Relaxed structures: Fm-3m MgO(100) on P3121 Te(10-10)

6 cells of MgO(100) on 2 of Te(10-10), with [011] along [0001]; the film is strained by +0.6% and +0.5% in the plane and −0.1% along its normal. The learned potential PET-MAD placed the film on the substrate, for up to three pairs of terminations. DFT then relaxed up to 6 Å on each side of the interface, with the rest of the substrate held and the rest of the film rigid, and the same atoms of each slab alone.

The strained slab of Fm-3m MgO(100) alone (54 Mg and 54 O atoms), relaxed in r2SCAN+rVV10:
108
Lattice="0 5.9503 0 -8.9331 0 0 0 0 30.24" pbc="T T F"
O -6.876 0.004 6.724
O -3.898 0.004 6.724
O -0.921 0.004 6.724
O -6.876 2.979 6.724
O -3.898 2.979 6.724
O -0.921 2.979 6.724
Mg -8.365 1.491 6.765
Mg -5.387 1.491 6.765
Mg -2.409 1.491 6.765
Mg -8.365 4.466 6.765
Mg -5.387 4.466 6.765
Mg -2.409 4.466 6.765
Mg -6.876 0.004 8.838
Mg -3.898 0.004 8.838
Mg -0.92 0.004 8.838
O -8.365 1.491 8.845
O -5.387 1.491 8.845
O -2.409 1.491 8.845
Mg -6.876 2.979 8.838
Mg -3.898 2.979 8.838
Mg -0.92 2.979 8.838
O -8.365 4.466 8.845
O -5.387 4.466 8.845
O -2.409 4.466 8.845
O -6.876 0.004 10.935
O -3.898 0.004 10.935
O -0.92 0.004 10.935
Mg -8.365 1.491 10.936
Mg -5.387 1.491 10.936
Mg -2.409 1.491 10.936
O -6.876 2.979 10.935
O -3.898 2.979 10.935
O -0.92 2.979 10.935
Mg -8.365 4.466 10.936
Mg -5.387 4.466 10.936
Mg -2.409 4.466 10.936
Mg -6.876 0.004 13.029
Mg -3.898 0.004 13.029
Mg -0.92 0.004 13.029
O -8.364 1.491 13.029
O -5.387 1.491 13.029
O -2.409 1.491 13.029
Mg -6.876 2.979 13.029
Mg -3.898 2.979 13.029
Mg -0.92 2.979 13.029
O -8.364 4.466 13.029
O -5.387 4.466 13.029
O -2.409 4.466 13.029
O -6.876 0.004 15.12
O -3.898 0.004 15.12
O -0.92 0.004 15.12
Mg -8.364 1.491 15.12
Mg -5.387 1.491 15.12
Mg -2.409 1.491 15.12
O -6.876 2.979 15.12
O -3.898 2.979 15.12
O -0.92 2.979 15.12
Mg -8.364 4.466 15.12
Mg -5.387 4.466 15.12
Mg -2.409 4.466 15.12
Mg -6.876 0.004 17.211
Mg -3.898 0.004 17.211
Mg -0.92 0.004 17.211
O -8.364 1.491 17.211
O -5.387 1.491 17.211
O -2.409 1.491 17.211
Mg -6.876 2.979 17.211
Mg -3.898 2.979 17.211
Mg -0.92 2.979 17.211
O -8.364 4.466 17.211
O -5.387 4.466 17.211
O -2.409 4.466 17.211
O -6.878 0.003 19.287
O -3.9 0.003 19.287
O -0.922 0.003 19.287
Mg -8.367 1.491 19.304
Mg -5.389 1.491 19.304
Mg -2.411 1.491 19.304
O -6.878 2.978 19.287
O -3.9 2.978 19.287
O -0.922 2.978 19.287
Mg -8.367 4.466 19.304
Mg -5.389 4.466 19.304
Mg -2.411 4.466 19.304
Mg -6.878 0.004 21.393
Mg -3.9 0.004 21.393
Mg -0.923 0.004 21.393
O -8.367 1.491 21.374
O -5.39 1.491 21.374
O -2.412 1.491 21.374
Mg -6.878 2.979 21.393
Mg -3.9 2.979 21.393
Mg -0.923 2.979 21.393
O -8.367 4.466 21.374
O -5.39 4.466 21.374
O -2.412 4.466 21.374
O -6.878 0.003 23.492
O -3.9 0.003 23.492
O -0.922 0.003 23.492
Mg -8.367 1.491 23.474
Mg -5.389 1.491 23.474
Mg -2.412 1.491 23.474
O -6.878 2.979 23.492
O -3.9 2.979 23.492
O -0.922 2.979 23.492
Mg -8.367 4.466 23.474
Mg -5.389 4.466 23.474
Mg -2.412 4.466 23.474
